Relaxed structures: Cmce P(010) on Fm-3m PbS(100)

6 cells of P(010) on 5 of PbS(100), with [100] along [01-3]; the film is strained by +4.8% and −4.7% in the plane and +0.5% along its normal. The learned potential PET-MAD placed the film on the substrate, for up to three pairs of terminations. DFT then relaxed up to 6 Å on each side of the interface, with the rest of the substrate held and the rest of the film rigid, and the same atoms of each slab alone.

The interface (P120Pb40S40), relaxed in r2SCAN+rVV10:
200
Lattice="4.2033 8.4066 0 -8.4066 4.2033 0 0 0 61.44" pbc="T T F"
Pb -2.097 2.104 6.906
Pb -6.3 6.307 6.906
Pb -2.097 6.307 6.906
Pb 2.106 6.307 6.906
Pb -2.097 10.511 6.906
S -8.4 4.211 6.952
S -4.197 4.211 6.952
S 0.006 4.211 6.952
S -4.197 8.414 6.952
S 0.006 8.414 6.952
S -2.096 2.099 9.683
Pb -4.201 4.201 9.727
Pb 0.003 4.201 9.727
S -6.3 6.302 9.683
S -2.096 6.302 9.683
S 2.107 6.302 9.683
Pb -4.201 8.404 9.727
Pb 0.003 8.404 9.727
S -2.096 10.505 9.683
Pb -4.201 12.607 9.727
S 0 0 12.836
Pb -2.102 2.102 12.836
S -4.203 4.203 12.836
S 0 4.203 12.836
Pb -6.305 6.305 12.836
Pb -2.102 6.305 12.836
Pb 2.102 6.305 12.836
S -4.203 8.407 12.836
S 0 8.407 12.836
Pb -2.102 10.508 12.836
Pb 0 0 15.808
S -2.102 2.102 15.808
Pb -4.203 4.203 15.808
Pb 0 4.203 15.808
S -6.305 6.305 15.808
S -2.102 6.305 15.808
S 2.102 6.305 15.808
Pb -4.203 8.407 15.808
Pb 0 8.407 15.808
S -2.102 10.508 15.808
S 0 0 18.781
Pb -2.102 2.102 18.781
S -4.203 4.203 18.781
S 0 4.203 18.781
Pb -6.305 6.305 18.781
Pb -2.102 6.305 18.781
Pb 2.102 6.305 18.781
S -4.203 8.407 18.781
S 0 8.407 18.781
Pb -2.102 10.508 18.781
Pb 0 0 21.753
S -2.102 2.102 21.753
Pb -4.203 4.203 21.753
Pb 0 4.203 21.753
S -6.305 6.305 21.753
S -2.102 6.305 21.753
S 2.102 6.305 21.753
Pb -4.203 8.407 21.753
Pb 0 8.407 21.753
S -2.102 10.508 21.753
Pb -2.098 2.11 24.819
S -8.404 4.203 24.832
S -4.202 4.207 24.817
Pb -6.311 6.313 24.824
Pb -2.095 6.303 24.818
Pb 2.11 6.293 24.828
S 0.004 8.405 24.84
Pb -2.101 10.5 24.821
S 0.002 4.207 24.897
S -4.199 8.402 24.892
S -2.086 2.11 27.612
Pb -8.402 4.205 27.646
Pb -4.247 4.208 27.637
S -6.3 6.287 27.625
S -2.089 6.305 27.622
S 2.1 6.315 27.627
S -2.118 10.514 27.619
Pb -0.029 4.194 27.718
Pb -4.164 8.407 27.705
Pb 0.058 8.387 27.651
P 0.335 2.201 30.933
P -4.666 9.947 30.936
P -3.252 2.216 30.996
P -7.446 4.324 30.964
P -3.879 4.293 30.981
P -1.841 5.04 30.954
P 1.701 4.994 30.964
P -6.023 7.134 30.985
P -2.51 7.114 30.961
P 3.108 7.823 30.954
P -0.469 7.855 30.983
P -1.104 9.929 31.007
P -0.433 2.582 33.042
P -2.476 1.852 33.096
P -6.697 3.965 33.085
P -4.651 4.688 33.084
P -1.09 4.653 33.062
P 0.957 5.383 33.07
P -5.296 6.76 33.101
P -3.249 7.493 33.077
P 0.314 7.455 33.076
P 2.359 8.182 33.072
P -3.914 9.564 33.054
P -1.871 10.294 33.106
P -0.488 0.851 36.375
P -4.691 2.953 36.375
P -2.65 3.682 36.365
P 0.913 3.653 36.375
P -6.853 5.784 36.365
P -3.29 5.755 36.375
P -1.249 6.484 36.365
P 2.314 6.456 36.375
P -5.452 8.586 36.365
P -1.889 8.557 36.375
P 0.152 9.287 36.365
P -4.051 11.388 36.365
P -1.249 1.235 38.474
P -5.452 3.337 38.474
P -1.888 3.306 38.466
P 0.152 4.037 38.474
P -6.092 5.408 38.466
P -4.051 6.139 38.474
P -0.487 6.109 38.466
P 1.553 6.84 38.474
P -4.69 8.21 38.466
P -2.65 8.941 38.474
P 0.914 8.911 38.466
P -3.289 11.012 38.466
P -3.35 2.281 41.723
P 0.212 2.252 41.733
P -7.554 4.383 41.723
P -3.991 4.354 41.733
P -1.949 5.083 41.723
P 1.613 5.054 41.733
P -6.152 7.185 41.723
P -2.59 7.156 41.733
P -0.548 7.885 41.723
P 3.015 7.857 41.733
P -4.751 9.987 41.723
P -1.189 9.958 41.733
P -2.589 1.905 43.824
P -0.548 2.636 43.831
P -6.792 4.007 43.824
P -4.752 4.738 43.831
P -1.188 4.707 43.824
P 0.853 5.439 43.831
P -5.391 6.809 43.824
P -3.35 7.54 43.831
P 0.213 7.51 43.824
P 2.254 8.241 43.831
P -3.99 9.611 43.824
P -1.949 10.342 43.831
P -0.488 0.851 47.09
P -4.691 2.953 47.09
P -2.65 3.682 47.081
P 0.913 3.653 47.09
P -6.853 5.784 47.081
P -3.29 5.755 47.09
P -1.249 6.484 47.081
P 2.314 6.456 47.09
P -5.452 8.586 47.081
P -1.889 8.557 47.09
P 0.152 9.287 47.081
P -4.051 11.388 47.081
P -1.249 1.235 49.189
P -5.452 3.337 49.189
P -1.888 3.306 49.181
P 0.152 4.037 49.189
P -6.092 5.408 49.181
P -4.051 6.139 49.189
P -0.487 6.109 49.181
P 1.553 6.84 49.189
P -4.69 8.21 49.181
P -2.65 8.941 49.189
P 0.914 8.911 49.181
P -3.289 11.012 49.181
P -3.35 2.283 52.477
P 0.216 2.25 52.484
P -7.553 4.384 52.477
P -3.987 4.352 52.484
P -1.949 5.085 52.477
P 1.617 5.053 52.484
P -6.152 7.187 52.477
P -2.586 7.154 52.484
P -0.548 7.887 52.477
P 3.019 7.855 52.484
P -4.751 9.989 52.477
P -1.185 9.957 52.484
P -2.582 1.903 54.556
P -0.55 2.639 54.564
P -6.785 4.005 54.556
P -4.754 4.74 54.564
P -1.181 4.705 54.556
P 0.851 5.441 54.564
P -5.384 6.807 54.556
P -3.352 7.542 54.564
P 0.22 7.507 54.556
P 2.252 8.243 54.564
P -3.983 9.609 54.556
P -1.951 10.345 54.564

The strained slab of Cmce P(010) alone (P120), relaxed in r2SCAN+rVV10:
120
Lattice="4.2033 8.4066 0 -8.4066 4.2033 0 0 0 38.4" pbc="T T F"
P -3.267 2.246 7.405
P 0.299 2.215 7.399
P -7.47 4.347 7.404
P -3.906 4.316 7.398
P -1.866 5.048 7.405
P 1.699 5.017 7.398
P -2.503 7.119 7.398
P -6.069 7.15 7.405
P 3.1 7.82 7.398
P -0.464 7.85 7.404
P -1.103 9.921 7.398
P -4.668 9.952 7.404
P -2.508 1.865 9.509
P -0.463 2.594 9.502
P -6.711 3.966 9.509
P -4.666 4.696 9.502
P -1.106 4.668 9.509
P 0.939 5.398 9.502
P -5.31 6.77 9.509
P -3.265 7.499 9.502
P 0.295 7.471 9.509
P 2.34 8.199 9.502
P -3.909 9.572 9.509
P -1.864 10.3 9.502
P -0.602 0.912 12.788
P -4.805 3.014 12.788
P -2.763 3.743 12.779
P 0.799 3.714 12.788
P -6.967 5.845 12.779
P -3.404 5.816 12.788
P -1.362 6.545 12.779
P 2.201 6.516 12.788
P -5.566 8.647 12.779
P -2.003 8.618 12.788
P 0.039 9.347 12.779
P -4.164 11.449 12.779
P -1.362 1.296 14.887
P -5.566 3.398 14.887
P -2.002 3.367 14.879
P 0.039 4.098 14.887
P -6.205 5.469 14.879
P -4.165 6.2 14.887
P -0.601 6.169 14.879
P 1.44 6.9 14.887
P -4.804 8.271 14.879
P -2.764 9.002 14.887
P 0.8 8.972 14.879
P -3.403 11.073 14.879
P -3.464 2.342 18.136
P 0.099 2.313 18.146
P -7.667 4.444 18.136
P -4.104 4.415 18.146
P -2.063 5.144 18.136
P 1.5 5.115 18.146
P -6.266 7.246 18.136
P -2.703 7.217 18.146
P -0.662 7.946 18.136
P 2.901 7.918 18.146
P -4.865 10.048 18.136
P -1.302 10.019 18.146
P -2.702 1.966 20.237
P -0.662 2.697 20.244
P -6.906 4.068 20.237
P -4.865 4.799 20.244
P -1.301 4.768 20.237
P 0.739 5.499 20.244
P -5.505 6.87 20.237
P -3.464 7.601 20.244
P 0.1 7.57 20.237
P 2.14 8.302 20.244
P -4.103 9.672 20.237
P -2.063 10.403 20.244
P -0.602 0.912 23.503
P -4.805 3.014 23.503
P -2.763 3.743 23.494
P 0.799 3.714 23.503
P -6.967 5.845 23.494
P -3.404 5.816 23.503
P -1.362 6.545 23.494
P 2.201 6.516 23.503
P -5.566 8.647 23.494
P -2.003 8.618 23.503
P 0.039 9.347 23.494
P -4.164 11.449 23.494
P -1.362 1.296 25.602
P -5.566 3.398 25.602
P -2.002 3.367 25.594
P 0.039 4.098 25.602
P -6.205 5.469 25.594
P -4.165 6.2 25.602
P -0.601 6.169 25.594
P 1.44 6.9 25.602
P -4.804 8.271 25.594
P -2.764 9.002 25.602
P 0.8 8.972 25.594
P -3.403 11.073 25.594
P -3.463 2.344 28.89
P 0.103 2.311 28.898
P -7.667 4.445 28.89
P -4.101 4.413 28.898
P -2.062 5.146 28.89
P 1.504 5.113 28.898
P -6.266 7.247 28.89
P -2.7 7.215 28.898
P -0.661 7.948 28.89
P 2.905 7.916 28.898
P -4.865 10.05 28.89
P -1.298 10.017 28.898
P -2.696 1.964 30.968
P -0.664 2.699 30.977
P -6.899 4.065 30.968
P -4.867 4.801 30.977
P -1.294 4.766 30.968
P 0.737 5.502 30.977
P -5.498 6.868 30.968
P -3.466 7.603 30.977
P 0.107 7.568 30.968
P 2.138 8.304 30.977
P -4.097 9.67 30.968
P -2.065 10.405 30.977
